Relaxed point defects in Mg2NCl (R-3m)

Each is one defect in a periodic cell, named by the atoms that it adds and removes. Nearby atoms may have rearranged, and its site needn't be the most stable one. Unless it was free, the lattice is the bulk crystal's, which may come from another functional.

One N vacancy (Cl16Mg32N15, charge +3), loosely relaxed in r2SCAN:
63
Lattice="6.5865 -3.8027 -5.939 0 7.6054 -5.939 6.5865 3.8027 5.939" pbc="T T T"
Mg 6.583 -1.576 -7.09
Mg 1.924 6.495 -7.091
Mg 11.245 6.496 -7.091
Mg 4.926 0.989 -6.931
Mg 8.241 0.989 -6.933
Mg 3.316 3.776 -6.93
Mg 6.584 3.806 -6.927
Mg 9.852 3.775 -6.93
Mg 4.974 6.649 -6.93
Mg 8.193 6.65 -6.929
N 6.584 1.895 -5.951
N 4.931 4.756 -5.951
N 8.237 4.757 -5.951
N 8.215 -0.975 -5.941
Mg 6.583 0.021 -4.888
Mg 4.951 2.859 -4.916
Mg 8.217 2.859 -4.918
Mg 3.31 5.693 -4.889
Mg 6.584 5.691 -4.92
Mg 9.858 5.693 -4.889
Cl 6.584 -1.95 -3.119
Cl 1.602 6.681 -3.115
Cl 11.568 6.681 -3.118
Cl 4.925 0.929 -2.975
Cl 8.243 0.929 -2.976
Cl 3.265 3.805 -2.971
Cl 6.585 3.805 -2.972
Cl 9.904 3.805 -2.972
Cl 13.17 3.806 -2.973
Cl 4.924 6.68 -2.971
Cl 8.244 6.681 -2.97
Cl 1.601 0.929 -2.831
Cl 11.566 0.929 -2.831
Cl 6.583 9.563 -2.819
Mg 3.309 1.912 -1.056
Mg 9.858 1.912 -1.056
Mg 6.584 7.584 -1.057
Mg 6.585 1.915 -1.026
Mg 4.95 4.747 -1.028
Mg 8.219 4.747 -1.026
N 3.263 0 -0.004
N 6.583 0 -0.003
N 9.905 0 -0.004
N 4.932 2.849 0.005
N 8.236 2.849 0.006
N 11.538 2.827 -0.002
N 3.289 5.702 -0.004
N 6.584 5.711 0.006
N 9.879 5.704 -0.002
N 4.953 8.58 -0.003
N 8.215 8.58 -0.002
Mg 4.973 0.955 0.983
Mg 8.194 0.955 0.983
Mg 3.317 3.828 0.986
Mg 6.583 3.801 0.981
Mg 9.851 3.83 0.988
Mg 4.924 6.614 0.986
Mg 8.243 6.614 0.987
Mg 1.925 1.11 1.147
Mg 11.244 1.109 1.147
Mg 6.584 9.184 1.145
Cl 3.292 1.903 2.967
Cl 9.877 1.903 2.966

One N vacancy (Cl16Mg32N15, charge -3), loosely relaxed in r2SCAN:
63
Lattice="6.5865 -3.8027 -5.939 0 7.6054 -5.939 6.5865 3.8027 5.939" pbc="T T T"
Cl 4.86 2.841 -8.627
Cl 8.306 2.84 -8.633
Cl 6.579 5.763 -8.546
Mg 6.592 -1.858 -6.979
Mg 4.938 0.999 -6.911
Mg 8.232 1.002 -6.912
Mg 3.32 3.798 -6.902
Mg 6.583 3.82 -6.88
Mg 9.845 3.794 -6.903
Mg 4.928 6.634 -6.903
Mg 8.236 6.632 -6.905
Mg 11.677 6.64 -6.922
Mg 1.471 6.659 -6.917
N 6.584 1.91 -5.87
N 1.674 4.689 -5.922
N 11.485 4.68 -5.919
N 4.928 4.763 -5.859
N 8.238 4.762 -5.861
Mg 6.586 -0.064 -4.961
Mg 4.916 2.851 -4.901
Mg 8.251 2.85 -4.901
Mg 3.23 5.722 -4.943
Mg 6.583 5.73 -4.911
Mg 9.935 5.719 -4.94
Cl 3.318 3.806 -2.977
Cl 6.584 3.803 -2.973
Cl 9.849 3.804 -2.97
Cl 13.17 3.805 -2.972
Cl 4.945 6.647 -3.008
Cl 8.222 6.644 -3.007
Cl 4.946 0.961 -2.937
Cl 8.223 0.96 -2.936
Mg 3.233 1.888 -1.004
Mg 6.585 1.876 -1.033
Mg 9.937 1.885 -1.004
Mg 4.918 4.754 -1.045
Mg 8.252 4.754 -1.044
Mg 6.581 7.668 -0.987
N 4.931 2.844 -0.082
N 8.24 2.842 -0.085
N 6.584 5.695 -0.075
N 3.247 0.003 -0.001
N 6.584 0.001 -0.002
N 9.92 -0.001 -0.004
N 1.683 2.926 -0.026
N 11.493 2.917 -0.026
N 3.291 5.704 -0.003
N 9.877 5.704 -0.003
Mg 6.586 3.787 0.936
Mg 11.697 0.947 0.972
Mg 1.487 0.965 0.978
Mg 4.932 0.974 0.962
Mg 8.24 0.973 0.961
Mg 3.322 3.812 0.958
Mg 9.849 3.807 0.957
Mg 4.936 6.604 0.967
Mg 8.23 6.608 0.965
Mg 6.576 9.462 1.033
Cl 6.589 1.845 2.604
Cl 4.863 4.77 2.688
Cl 8.308 4.767 2.679
Cl 3.292 1.902 2.968
Cl 9.878 1.902 2.966

One N vacancy (Cl16Mg32N15, charge -1, atomic moments summing to 0.7 μB), relaxed in r2SCAN:
63
Lattice="6.5865 -3.8027 -5.939 0 7.6054 -5.939 6.5865 3.8027 5.939" pbc="T T T"
Cl 4.89 2.843 -8.741
Cl 8.274 2.844 -8.747
Cl 6.582 5.753 -8.706
Mg 6.589 -1.796 -6.982
Mg 1.586 6.627 -6.951
Mg 11.575 6.618 -6.951
Mg 4.935 0.993 -6.917
Mg 8.234 0.995 -6.917
Mg 3.311 3.792 -6.922
Mg 6.583 3.821 -6.904
Mg 9.855 3.79 -6.922
Mg 4.94 6.641 -6.926
Mg 8.226 6.641 -6.927
N 4.925 -0.906 -5.947
N 8.247 -0.9 -5.946
N 6.584 1.917 -5.9
N 4.929 4.763 -5.896
N 8.237 4.762 -5.897
Mg 6.585 -0.001 -4.931
Mg 4.927 2.858 -4.911
Mg 8.24 2.858 -4.91
Mg 3.259 5.705 -4.937
Mg 6.583 5.718 -4.918
Mg 9.907 5.703 -4.937
Cl 4.941 0.961 -2.959
Cl 8.228 0.96 -2.959
Cl 3.297 3.804 -2.973
Cl 6.584 3.803 -2.972
Cl 9.871 3.803 -2.971
Cl 4.94 6.647 -2.985
Cl 8.227 6.646 -2.985
Mg 3.261 1.903 -1.008
Mg 6.585 1.889 -1.027
Mg 9.908 1.902 -1.008
Mg 4.928 4.749 -1.034
Mg 8.241 4.748 -1.034
Mg 6.583 7.607 -1.015
N 3.25 0.001 -0.002
N 6.584 0.001 -0.003
N 9.917 0 -0.004
N 4.931 2.844 -0.048
N 8.239 2.844 -0.049
N 3.291 5.705 -0.003
N 6.584 5.689 -0.045
N 9.877 5.705 -0.003
N 4.921 8.507 0.002
N 8.243 8.512 0.002
Mg 1.593 0.988 1.005
Mg 4.941 0.966 0.981
Mg 8.228 0.965 0.981
Mg 11.582 0.979 1.005
Mg 3.313 3.816 0.977
Mg 6.585 3.786 0.959
Mg 9.857 3.814 0.977
Mg 4.934 6.612 0.973
Mg 8.233 6.613 0.973
Mg 6.58 9.403 1.037
Cl 6.586 1.853 2.761
Cl 4.894 4.763 2.803
Cl 8.278 4.763 2.796
Cl 3.291 1.901 2.966
Cl 9.877 1.902 2.966
Cl 6.584 7.606 2.966

One N vacancy (Cl16Mg32N15, charge -2, atomic moments summing to 0.4 μB), relaxed in r2SCAN:
63
Lattice="6.5865 -3.8027 -5.939 0 7.6054 -5.939 6.5865 3.8027 5.939" pbc="T T T"
Cl 4.876 2.828 -8.681
Cl 8.288 2.826 -8.684
Cl 6.581 5.768 -8.563
Mg 6.589 -1.852 -6.998
Mg 1.525 6.637 -6.955
Mg 11.632 6.625 -6.957
Mg 4.938 0.997 -6.922
Mg 8.231 0.999 -6.922
Mg 3.312 3.799 -6.902
Mg 6.583 3.824 -6.887
Mg 9.854 3.797 -6.902
Mg 4.935 6.633 -6.91
Mg 8.231 6.632 -6.911
N 6.584 1.911 -5.885
N 1.662 4.708 -5.906
N 11.501 4.701 -5.905
N 4.925 4.76 -5.865
N 8.241 4.759 -5.866
Mg 6.585 -0.045 -4.96
Mg 4.923 2.85 -4.9
Mg 8.244 2.849 -4.9
Mg 3.246 5.717 -4.934
Mg 6.583 5.724 -4.908
Mg 9.92 5.715 -4.933
Cl 4.945 0.957 -2.97
Cl 8.224 0.955 -2.969
Cl 3.311 3.803 -2.974
Cl 6.584 3.803 -2.972
Cl 9.857 3.803 -2.97
Cl 8.223 6.65 -2.975
Cl 4.944 6.651 -2.976
Mg 3.248 1.891 -1.012
Mg 6.585 1.882 -1.036
Mg 9.922 1.889 -1.011
Mg 4.924 4.757 -1.044
Mg 8.245 4.757 -1.044
Mg 6.583 7.652 -0.985
N 4.927 2.847 -0.078
N 8.243 2.846 -0.079
N 6.584 5.695 -0.059
N 3.246 0.001 -0.003
N 6.584 0 -0.003
N 9.922 -0.001 -0.003
N 1.667 2.906 -0.04
N 11.506 2.899 -0.04
N 3.291 5.705 -0.003
N 9.877 5.705 -0.003
Mg 6.585 3.783 0.943
Mg 1.536 0.981 1.012
Mg 4.937 0.974 0.966
Mg 8.233 0.973 0.965
Mg 11.643 0.969 1.009
Mg 3.314 3.809 0.957
Mg 9.857 3.807 0.957
Mg 4.937 6.608 0.977
Mg 8.23 6.61 0.977
Mg 6.579 9.46 1.052
Cl 6.587 1.839 2.618
Cl 4.879 4.78 2.739
Cl 8.292 4.778 2.736
Cl 3.291 1.902 2.966
Cl 9.877 1.902 2.966
Cl 6.584 7.606 2.966

One interstitial Cl atom (Cl17Mg32N16, charge +1), relaxed in r2SCAN:
65
Lattice="6.5865 -3.8027 -5.939 0 7.6054 -5.939 6.5865 3.8027 5.939" pbc="T T T"
N 6.595 3.81 -11.857
Cl 9.844 5.687 -8.782
Mg 4.943 0.958 -6.999
Mg 8.224 0.967 -7.006
Mg 3.3 3.809 -7.001
Mg 6.589 3.808 -6.999
Mg 4.945 6.645 -7.012
Mg 6.519 -1.91 -6.922
Mg 9.864 3.885 -6.921
Mg 1.601 6.608 -6.923
Mg 8.291 6.609 -6.921
Mg 11.533 6.664 -6.918
N 6.594 1.904 -6.005
N 1.653 4.761 -5.95
N 4.945 4.765 -6.007
N 8.237 4.76 -5.951
N 4.946 -0.943 -5.949
N 11.532 4.759 -5.918
N 9.884 7.615 -5.917
Mg 6.559 0.019 -4.998
Mg 4.944 2.858 -5.011
Mg 8.208 2.879 -4.999
Mg 3.295 5.674 -5
Mg 6.595 5.674 -5.001
Mg 9.889 5.714 -4.901
Cl 4.95 0.888 -3.151
Cl 3.244 3.845 -3.158
Cl 6.654 3.844 -3.157
Cl 8.267 0.946 -3.061
Cl 4.951 6.69 -3.064
Cl 6.599 -1.897 -2.995
Cl 9.891 3.811 -2.995
Cl 1.653 6.666 -2.993
Cl 8.245 6.666 -2.993
Cl 11.535 6.663 -2.994
Cl 11.534 1.013 -2.842
Cl 6.64 9.49 -2.846
Mg 2.918 1.688 -1.164
Mg 6.973 1.689 -1.163
Mg 4.946 5.211 -1.16
Mg 8.25 4.767 -1.069
Mg 9.958 1.894 -0.982
Mg 6.614 7.687 -0.982
Cl 4.946 2.868 -0.893
N 9.88 5.709 -0.067
N 3.286 0 -0.041
N 6.604 -0.001 -0.043
N 1.641 2.85 -0.04
N 8.25 2.851 -0.039
N 3.298 5.727 -0.04
N 6.592 5.728 -0.039
N 4.946 2.855 0.84
Mg 9.92 3.823 0.94
Mg 8.268 6.684 0.942
Mg 4.945 0.812 1.041
Mg 11.532 0.952 1.038
Mg 3.175 3.879 1.044
Mg 6.716 3.881 1.047
Mg 6.587 9.516 1.039
Mg 1.626 0.941 1.056
Mg 8.263 0.942 1.055
Mg 4.946 6.691 1.058
Cl 9.887 1.907 2.943
Cl 8.225 4.751 2.873
Cl 6.593 7.615 2.946

One interstitial Cl atom (Cl17Mg32N16, charge -1), loosely relaxed in r2SCAN:
65
Lattice="6.5865 -3.8027 -5.939 0 7.6054 -5.939 6.5865 3.8027 5.939" pbc="T T T"
N 6.588 3.804 -11.843
Cl 4.942 2.851 -8.866
Cl 9.324 5.386 -8.639
Mg 8.196 0.977 -6.973
Mg 4.94 6.608 -6.974
Mg 6.563 -1.89 -6.889
Mg 4.942 0.945 -6.918
Mg 3.29 3.806 -6.918
Mg 6.593 3.806 -6.917
Mg 9.861 3.821 -6.89
Mg 1.645 6.631 -6.887
Mg 8.238 6.63 -6.889
Mg 11.528 6.656 -6.904
N 4.942 -0.917 -5.861
N 3.296 1.901 -5.929
N 6.589 1.9 -5.93
N 1.678 4.737 -5.861
N 8.206 4.737 -5.861
N 4.942 4.754 -5.929
N 11.53 4.753 -5.907
N 9.881 7.608 -5.907
Mg 6.593 0.011 -4.912
Mg 8.227 2.843 -4.913
Mg 4.943 2.851 -4.937
Mg 3.307 5.701 -4.913
Mg 6.577 5.7 -4.913
Mg 9.87 5.698 -4.89
Cl 3.433 -1.891 -2.979
Cl 6.448 -1.891 -2.979
Cl 8.281 0.925 -3.021
Cl 4.942 0.962 -3.044
Cl 3.303 3.8 -3.045
Cl 6.582 3.801 -3.044
Cl 0.079 3.915 -2.98
Cl 9.798 3.927 -2.98
Cl 1.591 6.536 -2.978
Cl 8.299 6.525 -2.978
Cl 4.942 6.714 -3.017
Cl 11.531 1.578 -2.702
Cl 7.147 9.192 -2.701
Mg 3.257 1.883 -1.156
Mg 6.627 1.882 -1.156
Mg 4.941 4.798 -1.156
Mg 9.908 1.916 -0.952
Mg 8.274 4.779 -1.03
Mg 6.612 7.623 -0.953
N 4.942 2.854 -0.391
N 3.29 0.002 -0.038
N 6.592 0.001 -0.039
N 1.648 2.848 -0.039
N 8.236 2.847 -0.037
N 3.299 5.708 -0.038
N 6.583 5.709 -0.037
Mg 4.942 0.992 0.796
Mg 3.336 3.779 0.797
Mg 6.548 3.779 0.797
Mg 1.668 0.964 0.995
Mg 8.214 0.962 0.995
Mg 9.877 3.814 1.026
Mg 4.94 6.631 0.996
Mg 8.243 6.645 1.026
Mg 11.527 0.965 1.054
Mg 6.602 9.5 1.053
Cl 4.944 2.841 2.344
Cl 8.19 4.727 2.917

One interstitial N atom (Cl16Mg32N17, charge +1, atomic moments summing to 1.3 μB), loosely relaxed in r2SCAN:
65
Lattice="6.5865 -3.8027 -5.939 0 7.6054 -5.939 6.5865 3.8027 5.939" pbc="T T T"
N 6.591 3.805 -11.829
Cl 6.59 -0.004 -8.878
Cl 4.942 2.852 -8.879
Cl 8.243 2.854 -8.877
Cl 3.293 5.708 -8.877
Cl 6.589 5.709 -8.878
Cl 9.859 5.689 -8.813
Mg 6.556 -1.908 -6.886
Mg 4.942 0.957 -6.936
Mg 8.226 0.959 -6.943
Mg 3.298 3.799 -6.939
Mg 6.585 3.801 -6.937
Mg 9.873 3.837 -6.881
Mg 1.626 6.632 -6.885
Mg 4.943 6.643 -6.939
Mg 8.258 6.632 -6.885
Mg 11.529 6.656 -6.885
N 4.941 -0.949 -5.908
N 8.244 -0.948 -5.91
N 3.294 1.901 -5.925
N 6.591 1.9 -5.927
N 9.885 1.891 -5.908
N 1.65 4.753 -5.908
N 4.94 4.753 -5.928
N 8.234 4.754 -5.908
N 11.531 4.753 -5.888
N 3.3 7.614 -5.91
N 6.584 7.616 -5.909
N 9.88 7.607 -5.89
Mg 6.556 0.008 -4.93
Mg 4.943 2.85 -4.928
Mg 8.212 2.876 -4.929
Mg 3.286 5.671 -4.933
Mg 6.596 5.671 -4.934
Mg 9.885 5.705 -4.881
Cl 4.941 0.925 -2.992
Cl 3.273 3.815 -2.998
Cl 6.611 3.819 -3.001
Cl 1.648 0.951 -2.938
Cl 8.235 0.951 -2.938
Cl 11.529 0.977 -2.883
Cl 9.881 3.799 -2.938
Cl 4.941 6.655 -2.938
Cl 8.227 6.655 -2.942
Cl 6.612 9.494 -2.879
Mg 3.126 1.806 -1.077
Mg 6.763 1.805 -1.079
Mg 4.942 4.96 -1.079
Mg 8.244 4.761 -0.999
Mg 9.914 1.895 -0.945
Mg 6.599 7.639 -0.943
N 4.949 2.867 -0.619
N 8.225 2.854 0.032
N 6.583 5.695 0.032
N 4.934 2.837 0.683
Mg 9.913 3.811 1.011
Mg 8.257 6.677 1.009
Mg 4.941 0.743 1.142
Mg 1.641 0.947 1.061
Mg 8.245 0.945 1.062
Mg 11.529 0.947 1.058
Mg 3.121 3.9 1.142
Mg 6.756 3.9 1.141
Mg 4.94 6.665 1.062
Mg 6.588 9.511 1.06

One interstitial N atom (Cl16Mg32N17, charge +3), loosely relaxed in r2SCAN:
65
Lattice="6.5865 -3.8027 -5.939 0 7.6054 -5.939 6.5865 3.8027 5.939" pbc="T T T"
Mg 6.585 -1.586 -7.067
Mg 1.928 6.502 -7.081
Mg 11.244 6.501 -7.084
Mg 4.934 1.009 -6.937
Mg 8.237 1.009 -6.937
Mg 3.339 3.769 -6.935
Mg 6.586 3.82 -6.93
Mg 9.831 3.77 -6.936
Mg 4.992 6.65 -6.918
Mg 8.18 6.65 -6.921
N 6.586 1.91 -5.953
N 4.934 -0.938 -5.932
N 8.236 -0.938 -5.932
N 4.937 4.748 -5.935
N 8.235 4.749 -5.934
N 9.875 7.603 -5.939
N 6.583 -3.331 -5.576
Mg 6.585 0.055 -4.863
Mg 4.953 2.865 -4.901
Mg 8.217 2.866 -4.9
Mg 3.33 5.699 -4.888
Mg 6.585 5.699 -4.902
Mg 9.84 5.699 -4.885
Cl 1.607 6.676 -3.105
Cl 11.565 6.676 -3.103
Cl 4.914 0.954 -2.996
Cl 8.256 0.954 -2.996
Cl 3.247 3.802 -2.971
Cl 6.584 3.8 -2.971
Cl 9.924 3.799 -2.97
Cl 3.292 9.503 -2.97
Cl 6.587 9.465 -2.998
Cl 9.879 9.504 -2.968
Cl 6.584 -1.864 -2.942
Cl 4.915 6.645 -2.943
Cl 8.255 6.646 -2.942
Cl 1.605 0.922 -2.836
Cl 11.564 0.923 -2.836
Mg 3.329 1.903 -1.054
Mg 9.841 1.902 -1.053
Mg 6.584 7.546 -1.075
Mg 6.585 1.904 -1.038
Mg 4.953 4.734 -1.039
Mg 8.216 4.735 -1.04
N 6.585 10.932 -0.364
N 3.296 0 0
N 6.587 -0.001 -0.001
N 4.935 2.851 -0.005
N 8.235 2.852 -0.006
N 3.292 5.702 0
N 6.584 5.69 0.014
N 9.878 5.7 -0.001
N 4.933 8.54 -0.008
N 8.237 8.539 -0.008
Mg 4.992 0.951 0.981
Mg 8.181 0.952 0.981
Mg 3.339 3.831 0.997
Mg 6.585 3.779 0.989
Mg 9.831 3.83 0.997
Mg 4.934 6.593 0.997
Mg 8.236 6.591 0.997
Mg 1.925 1.099 1.143
Mg 11.243 1.1 1.142
Mg 6.585 9.187 1.127
Cl 6.586 7.603 2.969

One interstitial N atom (Cl16Mg32N17, charge -1), loosely relaxed in r2SCAN:
65
Lattice="6.5865 -3.8027 -5.939 0 7.6054 -5.939 6.5865 3.8027 5.939" pbc="T T T"
N 6.59 3.806 -11.799
Cl 6.584 0.008 -8.88
Cl 8.222 2.849 -8.879
Cl 4.942 2.85 -8.879
Cl 3.303 5.694 -8.877
Cl 6.58 5.693 -8.878
Cl 9.829 5.669 -8.685
Mg 6.56 -1.913 -6.885
Mg 4.943 0.947 -6.939
Mg 8.246 0.947 -6.93
Mg 3.293 3.807 -6.938
Mg 6.594 3.807 -6.937
Mg 9.88 3.835 -6.885
Mg 1.622 6.639 -6.883
Mg 8.26 6.642 -6.885
Mg 4.942 6.67 -6.922
Mg 11.53 6.656 -6.884
N 6.59 1.901 -5.956
N 4.943 4.755 -5.954
N 8.214 -0.95 -5.911
N 4.943 -0.949 -5.908
N 9.871 1.92 -5.91
N 1.649 4.754 -5.907
N 8.235 4.754 -5.908
N 11.528 4.752 -5.862
N 3.283 7.59 -5.908
N 6.597 7.59 -5.908
N 9.881 7.606 -5.862
Mg 6.563 0.014 -4.931
Mg 4.943 2.85 -4.931
Mg 8.21 2.866 -4.93
Mg 3.295 5.673 -4.932
Mg 6.591 5.674 -4.931
Mg 9.877 5.702 -4.879
Cl 4.943 0.888 -3.132
Cl 3.242 3.834 -3.13
Cl 6.645 3.834 -3.126
Cl 1.65 0.948 -2.94
Cl 8.236 0.95 -2.94
Cl 9.889 3.811 -2.939
Cl 4.943 6.653 -2.941
Cl 8.25 6.652 -2.939
Cl 11.53 1.01 -2.738
Cl 6.644 9.471 -2.746
Mg 3.225 1.862 -1.014
Mg 6.644 1.873 -0.996
Mg 4.943 4.829 -1.008
Mg 8.225 4.75 -0.987
Mg 9.907 1.889 -0.945
Mg 6.59 7.638 -0.944
N 4.929 2.854 -0.755
N 8.254 2.856 0.031
N 6.598 5.723 0.032
N 9.882 5.703 -0.017
N 4.951 2.854 0.828
Mg 8.224 0.958 1.048
Mg 9.91 3.816 1.007
Mg 4.939 6.643 1.05
Mg 8.263 6.671 1.006
Mg 4.939 0.88 1.071
Mg 1.657 0.959 1.051
Mg 11.527 0.957 1.06
Mg 3.236 3.835 1.057
Mg 6.655 3.845 1.076
Mg 6.591 9.506 1.059

One interstitial N atom (Cl16Mg32N17, charge -3), loosely relaxed in r2SCAN:
65
Lattice="6.5865 -3.8027 -5.939 0 7.6054 -5.939 6.5865 3.8027 5.939" pbc="T T T"
Mg 8.236 4.75 -10.269
N 8.235 4.756 -8.152
Mg 4.952 0.95 -6.994
Mg 8.232 0.992 -6.965
Mg 3.297 3.814 -6.997
Mg 4.974 6.637 -6.971
Mg 11.495 6.636 -6.972
Mg 6.652 -1.938 -6.871
Mg 6.815 3.941 -6.939
Mg 9.655 3.939 -6.941
Mg 8.233 6.394 -6.941
Mg 1.648 6.73 -6.869
N 6.596 1.911 -5.958
N 4.949 4.76 -5.961
N 8.235 -0.916 -5.939
N 3.324 7.592 -5.939
N 13.145 7.589 -5.938
N 8.235 4.757 -5.41
Mg 6.57 0.009 -4.992
Mg 4.965 2.868 -5.02
Mg 3.292 5.685 -4.993
Mg 8.234 2.818 -4.846
Mg 6.554 5.721 -4.848
Mg 9.916 5.722 -4.847
Cl 6.092 -1.617 -3.284
Cl 1.651 6.081 -3.282
Cl 8.233 0.952 -2.985
Cl 4.878 1.06 -2.995
Cl 3.358 3.697 -3
Cl 4.943 6.653 -2.982
Cl 11.526 6.655 -2.98
Cl 6.576 3.795 -2.861
Cl 9.893 3.795 -2.861
Cl 8.233 6.67 -2.862
Mg 6.581 1.894 -1.055
Mg 9.887 1.893 -1.055
Mg 4.929 4.753 -1.057
Mg 6.584 7.617 -1.058
Mg 8.234 4.757 -1.027
Mg 3.231 1.867 -0.933
N 4.959 2.864 -0.094
N 11.509 2.863 -0.096
N 8.234 8.534 -0.096
N 6.587 -0.01 -0.019
N 9.881 -0.012 -0.02
N 8.234 2.85 -0.031
N 3.284 5.712 -0.021
N 6.582 5.707 -0.031
N 9.884 5.708 -0.031
N 4.933 8.563 -0.021
Mg 8.235 0.92 0.916
Mg 11.51 0.959 0.949
Mg 3.312 3.812 0.949
Mg 4.914 6.67 0.918
Mg 6.59 9.486 0.949
Mg 4.959 0.961 0.95
Mg 6.569 3.792 0.954
Mg 9.899 3.792 0.953
Mg 8.233 6.676 0.954
Cl 3.788 2.187 2.655
Cl 6.724 1.906 2.946
Cl 9.746 1.907 2.946
Cl 8.234 4.757 2.948
Cl 5.003 4.866 2.944
Cl 6.517 7.491 2.941

One interstitial N atom (Cl16Mg32N17, charge +2, atomic moments summing to 0.7 μB), loosely relaxed in r2SCAN:
65
Lattice="6.5865 -3.8027 -5.939 0 7.6054 -5.939 6.5865 3.8027 5.939" pbc="T T T"
Mg 1.896 6.504 -7.063
Mg 11.275 6.504 -7.063
Mg 6.585 -1.613 -7.037
Mg 4.928 0.995 -6.924
Mg 8.243 0.995 -6.923
Mg 3.32 3.77 -6.918
Mg 6.585 3.819 -6.919
Mg 9.85 3.77 -6.918
Mg 4.986 6.647 -6.916
Mg 8.185 6.647 -6.916
N 4.936 -0.935 -5.935
N 8.235 -0.935 -5.935
N 6.585 1.906 -5.946
N 4.932 4.749 -5.929
N 8.238 4.748 -5.929
N 3.295 7.603 -5.939
N 6.585 7.603 -5.94
N 9.875 7.604 -5.94
N 6.585 -3.387 -5.497
Mg 6.585 0.038 -4.878
Mg 4.95 2.859 -4.907
Mg 8.221 2.858 -4.908
Mg 3.315 5.695 -4.89
Mg 6.585 5.693 -4.907
Mg 9.855 5.695 -4.892
Cl 1.609 6.672 -3.074
Cl 11.562 6.671 -3.075
Cl 4.922 0.959 -2.988
Cl 8.248 0.959 -2.987
Cl 3.259 3.801 -2.97
Cl 6.585 3.8 -2.97
Cl 9.911 3.8 -2.971
Cl 4.922 6.642 -2.952
Cl 8.249 6.641 -2.953
Cl 3.292 9.504 -2.969
Cl 6.585 9.459 -3.035
Cl 9.878 9.504 -2.97
Cl 6.585 -1.859 -2.904
Cl 1.609 0.929 -2.865
Cl 11.56 0.929 -2.865
Mg 6.586 7.563 -1.061
Mg 3.316 1.906 -1.05
Mg 6.585 1.907 -1.033
Mg 9.855 1.907 -1.05
Mg 4.949 4.742 -1.032
Mg 8.222 4.743 -1.032
N 6.586 10.987 -0.442
N 4.932 2.852 -0.011
N 8.238 2.852 -0.011
N 3.292 5.702 0
N 6.585 5.694 0.007
N 9.879 5.702 0
N 4.937 8.535 -0.005
N 8.235 8.535 -0.004
Mg 4.986 0.953 0.976
Mg 8.184 0.953 0.976
Mg 3.32 3.831 0.979
Mg 6.585 3.781 0.979
Mg 9.85 3.831 0.978
Mg 4.927 6.605 0.984
Mg 8.243 6.605 0.984
Mg 1.895 1.096 1.124
Mg 11.275 1.096 1.123
Mg 6.585 9.213 1.098
Cl 6.585 7.602 2.969

One interstitial N atom (Cl16Mg32N17, charge -2, atomic moments summing to 0.7 μB), loosely relaxed in r2SCAN:
65
Lattice="6.5865 -3.8027 -5.939 0 7.6054 -5.939 6.5865 3.8027 5.939" pbc="T T T"
Cl 4.953 2.861 -8.882
N 8.233 4.752 -7.626
Mg 6.593 -1.902 -7.03
Mg 4.941 0.967 -6.976
Mg 8.235 1.02 -6.966
Mg 3.306 3.797 -6.978
Mg 5.001 6.624 -6.972
Mg 11.468 6.623 -6.973
Mg 1.648 6.663 -7.034
Mg 6.707 3.875 -6.766
Mg 9.759 3.876 -6.766
Mg 8.234 6.512 -6.764
N 6.589 1.895 -5.921
N 9.879 1.896 -5.92
N 4.935 4.76 -5.922
N 11.533 4.761 -5.922
N 6.58 7.609 -5.921
N 9.889 7.608 -5.922
N 8.234 4.756 -5.231
Mg 6.58 -0.038 -5.03
Mg 4.928 2.845 -4.95
Mg 3.256 5.717 -5.034
Mg 8.234 2.78 -4.772
Mg 6.522 5.741 -4.774
Mg 9.946 5.741 -4.774
Cl 6.395 -1.79 -3.376
Cl 1.648 6.434 -3.383
Cl 4.91 0.975 -3.018
Cl 3.299 3.767 -3.013
Cl 8.234 0.937 -2.947
Cl 4.929 6.662 -2.944
Cl 6.541 3.777 -2.833
Cl 9.927 3.777 -2.832
Cl 8.234 6.706 -2.83
Mg 3.29 1.901 -1.093
Mg 6.6 1.897 -1.038
Mg 9.868 1.897 -1.038
Mg 4.941 4.77 -1.037
Mg 8.233 4.756 -1.025
Mg 6.576 7.6 -1.039
N 3.306 -0.005 -0.126
N 1.649 2.864 -0.12
N 4.958 2.863 -0.108
N 11.51 2.863 -0.108
N 8.234 8.538 -0.111
N 8.234 2.85 -0.014
N 6.584 5.708 -0.014
N 9.883 5.707 -0.014
Mg 4.912 0.976 0.908
Mg 11.556 0.977 0.908
Mg 3.303 3.766 0.91
Mg 6.572 3.795 0.947
Mg 9.895 3.794 0.948
Mg 8.234 6.674 0.947
Mg 6.626 9.519 0.906
Mg 1.647 0.948 0.984
Mg 8.235 0.964 0.988
Mg 4.953 6.649 0.99
Cl 3.484 2.01 2.561
Cl 6.624 1.915 2.924
Cl 9.845 1.915 2.923
Cl 4.972 4.778 2.922
Cl 8.233 4.754 2.885
Cl 6.584 7.57 2.926
N 6.575 3.797 5.813
